Relaxed structures from a DFT study of C at the coincidence interface of Ir(111) with Ta-terminated WC-type TaN(0001)

They can include metastable forms and reference structures, such as a clean host or a free molecule. Learned potentials proposed many of the starting structures, and made any amorphous part.

A slab (CIr96N39Ta52), relaxed in r2SCAN with the first 42 atoms held:
188
Lattice="10.8748 0 0 -5.4374 9.4178 0 0 0 34.94" pbc="T T F"
N 0.794 2.904 13.614
N 3.691 3.576 13.62
N -1.304 5.081 13.62
N 1.628 5.771 13.597
N 4.528 6.481 13.614
N -0.437 7.926 13.614
N 2.497 8.654 13.62
N 2.89 0.687 13.651
N 5.841 1.395 13.658
N 8.748 2.189 13.658
N 6.608 4.309 13.658
N -3.405 7.219 13.651
N 5.399 9.405 13.651
Ta 4.644 0.145 15.103
Ta 7.623 0.894 15.105
Ta -0.446 1.777 15.103
Ta 2.394 2.377 15.102
Ta 5.282 3.017 15.105
Ta 8.292 3.983 15.105
Ta 0.354 4.648 15.075
Ta 3.237 5.228 15.075
Ta 6.123 5.971 15.103
Ta -1.693 6.804 15.102
Ta 1.293 7.435 15.075
Ta 4.184 8.131 15.102
Ta -3.809 8.91 15.086
Ir 1.628 5.771 17.238
Ir 1.616 1.017 17.322
Ir 0.355 3.316 17.318
Ir 3.124 3.526 17.295
Ir -1.064 5.597 17.295
Ir 4.391 5.895 17.318
Ir 0.139 8.101 17.318
Ir 5.751 8.137 17.322
Ir -2.483 8.158 17.322
Ir 2.824 8.189 17.295
Ir 9.727 0.962 17.374
Ir 4.289 1.16 17.374
Ir 7.18 5.771 17.374
Ir 6.96 1.103 17.509
Ir 8.442 3.304 17.509
Ir 5.795 3.487 17.509
C 5.393 9.393 5.318
Ta -0.461 1.654 6.437
Ta 4.147 8.194 6.435
Ta -3.821 8.913 6.438
Ta 4.596 0.232 6.509
Ta 7.486 0.939 6.522
Ta 2.462 2.389 6.52
Ta 5.394 3.113 6.511
Ta 8.287 3.865 6.51
Ta 0.388 4.588 6.505
Ta 3.294 5.244 6.504
Ta 6.231 6.014 6.522
Ta -1.705 6.71 6.509
Ta 1.179 7.463 6.505
N 2.901 0.711 7.972
N 5.816 1.421 7.971
N 8.718 2.157 7.973
N 0.806 2.884 7.97
N 3.716 3.591 7.967
N 6.645 4.326 7.971
N -1.307 5.057 7.97
N 1.62 5.761 7.964
N 4.56 6.474 7.968
N -3.39 7.201 7.973
N -0.453 7.942 7.969
N 2.449 8.677 7.97
N 5.394 9.394 7.992
Ta -0.464 1.669 9.35
Ta 4.138 8.185 9.346
Ta 4.559 0.214 9.362
Ta 7.488 0.943 9.364
Ta 2.465 2.385 9.36
Ta 5.393 3.112 9.365
Ta 8.318 3.841 9.363
Ta 0.369 4.562 9.354
Ta 3.3 5.285 9.352
Ta 6.224 6.014 9.364
Ta -1.721 6.74 9.36
Ta 1.214 7.46 9.354
Ta -3.807 8.91 9.351
N 2.885 0.693 10.799
N 5.817 1.422 10.801
N 8.742 2.154 10.799
N 0.789 2.871 10.79
N 3.721 3.588 10.791
N 6.641 4.32 10.801
N -1.307 5.049 10.793
N 1.628 5.77 10.781
N 4.553 6.498 10.789
N -3.396 7.222 10.799
N -0.462 7.944 10.793
N 2.473 8.672 10.79
N 5.394 9.397 10.792
Ta 4.565 0.209 12.232
Ta 7.495 0.944 12.237
Ta -0.461 1.677 12.227
Ta 2.465 2.383 12.227
Ta 5.39 3.104 12.237
Ta 8.312 3.846 12.236
Ta 0.37 4.569 12.213
Ta 3.297 5.282 12.213
Ta 6.218 6.009 12.232
Ta -1.724 6.739 12.227
Ta 1.218 7.461 12.213
Ta 4.142 8.19 12.222
Ta -3.81 8.91 12.23
Ir 0.256 0.256 19.609
Ir 2.977 0.299 19.608
Ir 5.65 0.263 19.65
Ir 8.369 0.262 19.647
Ir -1.049 2.59 19.65
Ir 1.657 2.651 19.618
Ir 4.362 2.688 19.646
Ir -2.409 4.945 19.647
Ir 0.295 4.965 19.612
Ir 2.992 5.02 19.613
Ir 5.722 5.043 19.65
Ir -3.784 7.34 19.608
Ir -1.087 7.307 19.619
Ir 1.597 7.329 19.614
Ir 4.316 7.356 19.618
Ir 7.066 2.631 19.712
Ir 0.289 1.833 21.838
Ir 2.995 1.851 21.841
Ir -1.069 4.182 21.844
Ir 1.645 4.199 21.835
Ir 4.355 4.228 21.844
Ir -2.447 6.549 21.841
Ir 0.261 6.543 21.835
Ir 2.983 6.569 21.835
Ir 5.71 6.579 21.838
Ir -3.808 8.91 21.83
Ir -1.11 8.901 21.838
Ir 1.603 8.902 21.845
Ir 4.342 8.912 21.841
Ir 5.696 1.848 21.86
Ir 8.432 1.835 21.86
Ir 7.075 4.212 21.86
Ir 1.632 1.061 24.074
Ir 4.346 1.056 24.07
Ir 7.066 1.058 24.067
Ir 9.793 1.062 24.07
Ir 0.276 3.416 24.066
Ir 2.991 3.417 24.064
Ir 5.706 3.42 24.067
Ir 8.431 3.417 24.067
Ir -1.089 5.769 24.064
Ir 1.629 5.771 24.055
Ir 4.346 5.776 24.066
Ir 7.064 5.776 24.07
Ir -2.45 8.124 24.074
Ir 0.268 8.121 24.066
Ir 2.988 8.127 24.064
Ir 5.708 8.128 24.074
Ir 0.273 0.278 26.28
Ir 2.99 0.275 26.28
Ir 5.708 0.275 26.277
Ir 8.428 0.278 26.275
Ir -1.086 2.632 26.276
Ir 1.634 2.632 26.277
Ir 4.349 2.631 26.274
Ir 7.068 2.633 26.274
Ir -2.448 4.987 26.275
Ir 0.273 4.986 26.274
Ir 2.99 4.988 26.274
Ir 5.707 4.989 26.277
Ir -3.808 7.342 26.28
Ir -1.089 7.338 26.277
Ir 1.629 7.34 26.274
Ir 4.347 7.343 26.277
Ir 0.273 1.849 28.449
Ir 2.993 1.846 28.45
Ir 5.709 1.846 28.447
Ir 8.429 1.847 28.447
Ir -1.087 4.2 28.446
Ir 1.634 4.201 28.446
Ir 4.352 4.202 28.446
Ir 7.069 4.202 28.447
Ir -2.449 6.555 28.449
Ir 0.271 6.554 28.446
Ir 2.99 6.558 28.446
Ir 5.708 6.557 28.45
Ir -1.087 8.909 28.45
Ir 1.63 8.911 28.446
Ir 4.35 8.914 28.45
Ir -3.806 8.911 28.452

A slab (CIr96N39Ta52, net moment 3.9 μB), relaxed in r2SCAN with the first 42 atoms held:
188
Lattice="10.8748 0 0 -5.4374 9.4178 0 0 0 34.94" pbc="T T F"
N 0.794 2.904 13.614
N 3.691 3.576 13.62
N -1.304 5.081 13.62
N 1.628 5.771 13.597
N 4.528 6.481 13.614
N -0.437 7.926 13.614
N 2.497 8.654 13.62
N 2.89 0.687 13.651
N 5.841 1.395 13.658
N 8.748 2.189 13.658
N 6.608 4.309 13.658
N -3.405 7.219 13.651
N 5.399 9.405 13.651
Ta 4.644 0.145 15.103
Ta 7.623 0.894 15.105
Ta -0.446 1.777 15.103
Ta 2.394 2.377 15.102
Ta 5.282 3.017 15.105
Ta 8.292 3.983 15.105
Ta 0.354 4.648 15.075
Ta 3.237 5.228 15.075
Ta 6.123 5.971 15.103
Ta -1.693 6.804 15.102
Ta 1.293 7.435 15.075
Ta 4.184 8.131 15.102
Ta -3.809 8.91 15.086
Ir 1.628 5.771 17.238
Ir 1.616 1.017 17.322
Ir 0.355 3.316 17.318
Ir 3.124 3.526 17.295
Ir -1.064 5.597 17.295
Ir 4.391 5.895 17.318
Ir 0.139 8.101 17.318
Ir 5.751 8.137 17.322
Ir -2.483 8.158 17.322
Ir 2.824 8.189 17.295
Ir 9.727 0.962 17.374
Ir 4.289 1.16 17.374
Ir 7.18 5.771 17.374
Ir 6.96 1.103 17.509
Ir 8.442 3.304 17.509
Ir 5.795 3.487 17.509
Ta 4.556 0.216 6.505
Ta 7.484 0.942 6.506
Ta -0.464 1.665 6.505
Ta 2.465 2.388 6.504
Ta 5.393 3.113 6.506
Ta 8.319 3.838 6.506
Ta 0.372 4.562 6.5
Ta 3.302 5.287 6.5
Ta 6.229 6.012 6.505
Ta -1.72 6.736 6.504
Ta 1.209 7.462 6.5
Ta 4.138 8.186 6.504
Ta -3.81 8.909 6.507
N 2.883 0.697 7.97
N 5.811 1.423 7.97
N 8.739 2.149 7.97
N 0.792 2.872 7.966
N 3.72 3.595 7.966
N 6.646 4.321 7.97
N -1.302 5.046 7.966
N 1.628 5.77 7.961
N 4.557 6.495 7.966
N -3.393 7.22 7.97
N -0.464 7.944 7.966
N 2.466 8.67 7.966
N 5.394 9.394 7.97
Ta 4.557 0.215 9.36
Ta 7.486 0.942 9.361
Ta -0.463 1.667 9.36
Ta 2.465 2.388 9.357
Ta 5.393 3.112 9.361
Ta 8.318 3.84 9.361
Ta 0.372 4.564 9.351
Ta 3.301 5.286 9.351
Ta 6.227 6.012 9.36
Ta -1.72 6.737 9.357
Ta 1.211 7.462 9.351
Ta 4.139 8.187 9.357
Ta -3.809 8.91 9.362
N 2.886 0.696 10.799
N 5.815 1.421 10.8
N 8.738 2.153 10.799
N 0.792 2.873 10.789
N 3.721 3.59 10.789
N 6.643 4.319 10.799
N -1.307 5.048 10.789
N 1.628 5.771 10.778
N 4.555 6.495 10.789
N -3.395 7.218 10.799
N -0.463 7.943 10.789
N 2.47 8.673 10.789
N 5.394 9.397 10.799
Ta 4.565 0.209 12.232
Ta 7.494 0.944 12.236
Ta -0.461 1.677 12.231
Ta 2.466 2.384 12.226
Ta 5.391 3.104 12.236
Ta 8.312 3.846 12.236
Ta 0.37 4.569 12.212
Ta 3.297 5.282 12.212
Ta 6.218 6.008 12.232
Ta -1.724 6.738 12.226
Ta 1.217 7.461 12.212
Ta 4.142 8.189 12.226
Ta -3.809 8.91 12.234
Ir 0.257 0.258 19.609
Ir 2.978 0.299 19.609
Ir 1.657 2.653 19.617
Ir 4.362 2.69 19.647
Ir -2.409 4.946 19.647
Ir 0.296 4.966 19.612
Ir 2.992 5.022 19.612
Ir -3.784 7.342 19.607
Ir -1.087 7.309 19.619
Ir 1.596 7.331 19.615
Ir 4.317 7.358 19.619
Ir 5.653 0.266 19.654
Ir 8.368 0.265 19.65
Ir -1.048 2.592 19.651
Ir 7.066 2.631 19.715
Ir 5.722 5.044 19.651
Ir 0.291 1.835 21.838
Ir 2.994 1.854 21.841
Ir -1.067 4.185 21.845
Ir 1.645 4.202 21.834
Ir 4.355 4.232 21.845
Ir 0.262 6.544 21.835
Ir -2.447 6.552 21.841
Ir 2.984 6.57 21.835
Ir 5.712 6.581 21.839
Ir -3.807 8.912 21.83
Ir -1.112 8.901 21.839
Ir 1.604 8.902 21.848
Ir 4.347 8.913 21.841
Ir 8.435 1.839 21.862
Ir 5.694 1.852 21.863
Ir 7.074 4.218 21.86
Ir 1.632 1.064 24.073
Ir 4.348 1.062 24.069
Ir 7.067 1.062 24.082
Ir 9.792 1.068 24.069
Ir 0.275 3.418 24.068
Ir 2.992 3.418 24.067
Ir 5.704 3.419 24.066
Ir 8.434 3.416 24.066
Ir -1.089 5.772 24.064
Ir 1.63 5.774 24.058
Ir 4.345 5.779 24.066
Ir 7.064 5.773 24.069
Ir -2.445 8.13 24.073
Ir 0.272 8.124 24.065
Ir 2.984 8.13 24.063
Ir 5.703 8.134 24.073
Ir -3.807 7.345 26.248
Ir 0.28 0.267 26.289
Ir 2.984 0.264 26.289
Ir 5.704 0.276 26.269
Ir 8.432 0.277 26.267
Ir -1.081 2.637 26.277
Ir 1.634 2.631 26.273
Ir 4.345 2.636 26.276
Ir 7.067 2.64 26.266
Ir -2.457 5.002 26.283
Ir 0.271 4.99 26.27
Ir 2.993 4.993 26.27
Ir 5.717 5.003 26.286
Ir -1.103 7.343 26.286
Ir 1.63 7.338 26.275
Ir 4.362 7.348 26.286
Ir 5.708 1.849 28.443
Ir 8.427 1.852 28.442
Ir 7.068 4.144 28.439
Ir 1.635 4.204 28.445
Ir 0.283 6.552 28.45
Ir -1.034 8.941 28.442
Ir 1.63 8.915 28.442
Ir 4.296 8.949 28.444
Ir 0.268 1.863 28.454
Ir 2.996 1.861 28.454
Ir -1.078 4.195 28.45
Ir 4.344 4.197 28.45
Ir -2.376 6.516 28.526
Ir 5.637 6.52 28.522
Ir 2.979 6.561 28.451
Ir -3.806 8.997 28.526
C -3.808 7.344 29.519
